Relaxed surfaces of Cu3Ge (Pmmn)

Miller indices refer to the conventional cell with roughly a = 4.2 Å, b = 5.2 Å, c = 4.5 Å. A slab's termination, or an adsorbate's site, needn't be the most stable one. Unless it was free, the lattice is the bulk crystal's, which may come from another functional.

A (100) slab (12 Cu and 4 Ge atoms), relaxed in RPBE:
16
Lattice="4.6534 0 0 0 5.3627 0 0 0 20.5495" pbc="T T F"
Ge 3.864 1.341 6.982
Cu 1.555 0.007 7.069
Cu 1.555 2.675 7.069
Cu 3.857 4.022 7.06
Ge 0.817 4.022 9.144
Cu 3.1 0.037 9.216
Cu 0.742 1.341 9.224
Cu 3.1 2.644 9.216
Cu 1.553 2.719 11.333
Cu 3.911 4.022 11.325
Cu 1.553 5.325 11.333
Ge 3.836 1.341 11.405
Cu 0.796 1.341 13.489
Cu 3.099 2.688 13.48
Cu 3.099 5.356 13.48
Ge 0.789 4.022 13.568

A (100) slab with S added as an adsorbate (24 Cu, 8 Ge and 1 S atoms), relaxed in RPBE with the first 16 atoms held:
33
Lattice="4.6534 5.3627 0 -4.6534 5.3627 0 0 0 20.5495" pbc="T T F"
Ge -0.789 1.341 5.732
Ge -0.789 6.703 5.732
Cu 1.555 2.675 5.819
Cu -0.796 4.022 5.81
Cu -3.099 5.369 5.819
Cu 1.555 5.369 5.819
Cu 1.555 8.037 5.819
Cu -0.796 9.385 5.81
Ge 0.817 4.022 7.894
Ge 0.817 9.385 7.894
Cu 0.742 1.341 7.974
Cu -1.553 2.644 7.966
Cu -1.553 5.4 7.966
Cu 3.1 5.4 7.966
Cu 0.742 6.703 7.974
Cu -1.553 8.007 7.966
Ge -0.818 1.341 10.147
Cu 1.513 2.674 10.137
Cu -0.76 4.011 10.111
Cu 1.582 5.316 10.081
Cu -3.14 5.37 10.137
Ge -0.801 6.703 10.123
Cu 1.582 8.091 10.081
Cu -0.76 9.396 10.111
Cu -1.554 5.365 12.238
Cu 0.74 6.703 12.199
Cu -1.554 8.042 12.238
Cu -1.606 2.731 12.332
Ge 0.793 4.058 12.282
Cu 3.047 5.313 12.332
Ge 0.793 9.349 12.282
Cu 0.853 1.341 12.435
S -0.853 1.341 13.933

A (100) slab with S added as an adsorbate (24 Cu, 8 Ge and 1 S atoms), relaxed in RPBE with the first 16 atoms held:
33
Lattice="4.6534 5.3627 0 -4.6534 5.3627 0 0 0 20.5495" pbc="T T F"
Ge -0.789 1.341 5.732
Ge -0.789 6.703 5.732
Cu 1.555 2.675 5.819
Cu -0.796 4.022 5.81
Cu -3.099 5.369 5.819
Cu 1.555 5.369 5.819
Cu 1.555 8.037 5.819
Cu -0.796 9.385 5.81
Ge 0.817 4.022 7.894
Ge 0.817 9.385 7.894
Cu 0.742 1.341 7.974
Cu -1.553 2.644 7.966
Cu -1.553 5.4 7.966
Cu 3.1 5.4 7.966
Cu 0.742 6.703 7.974
Cu -1.553 8.007 7.966
Cu 1.532 2.723 10.125
Cu -0.778 4.083 10.112
Cu -3.122 5.321 10.125
Cu 1.569 5.346 10.056
Cu 1.569 8.06 10.056
Cu -0.778 9.323 10.112
Ge -0.734 1.341 10.19
Ge -0.827 6.703 10.159
Cu -1.569 2.663 12.229
Cu 3.085 5.381 12.229
Cu 0.807 6.703 12.194
Ge 0.794 4.07 12.271
Ge 0.794 9.337 12.271
Cu 0.729 1.341 12.416
Cu -1.51 5.255 12.376
Cu -1.51 8.152 12.376
S -2.231 6.703 13.939
